Relaxed point defects in Sr2Ta5O9 (P4/mmm)

Each is one defect in a periodic cell, named by the atoms that it adds and removes. Nearby atoms may have rearranged, and its site needn't be the most stable one. Unless it was free, the lattice is the bulk crystal's, which may come from another functional.

One interstitial He atom (HeO18Sr4Ta10), relaxed in r2SCAN with the lattice free:
33
Lattice="-4.1517 -4.1517 0 -8.3035 0 0 20.7587 0 -12.0407" pbc="T T T"
O 10.43 -4.115 -12.009
O 14.557 -4.115 -12.009
O 12.494 -2.052 -12.009
Ta 10.418 -2.039 -12.005
Ta 14.569 -2.039 -12.005
O 16.645 -2.027 -12.009
O 10.418 -2.039 -10.064
O 14.569 -2.039 -10.064
Sr 8.342 -4.115 -9.932
Sr 12.494 -4.115 -9.884
O 2.116 -4.115 -8.153
O 6.264 -4.115 -8.153
O 4.19 -2.041 -8.153
O 8.342 -2.037 -8.153
Ta 6.266 -2.039 -7.964
Ta 10.418 -2.039 -7.964
O 0.038 -4.115 -6.063
Ta -2.039 -4.115 -6.002
Ta 2.115 -4.115 -6.002
O 4.19 -4.115 -6.033
Ta 0.038 -2.038 -6.002
Ta 4.19 -2.041 -6.002
Ta -2.038 -2.039 -4.031
Ta 2.114 -2.039 -4.031
O -2.105 -4.115 -3.864
He 0.038 -4.115 -3.921
O 2.182 -4.115 -3.864
O 4.19 -2.107 -3.864
O 0.038 -1.971 -3.864
Sr -4.113 -4.115 -2.107
O -6.189 -2.039 -1.915
O -2.038 -2.039 -1.915
Sr -8.265 -4.115 -1.739
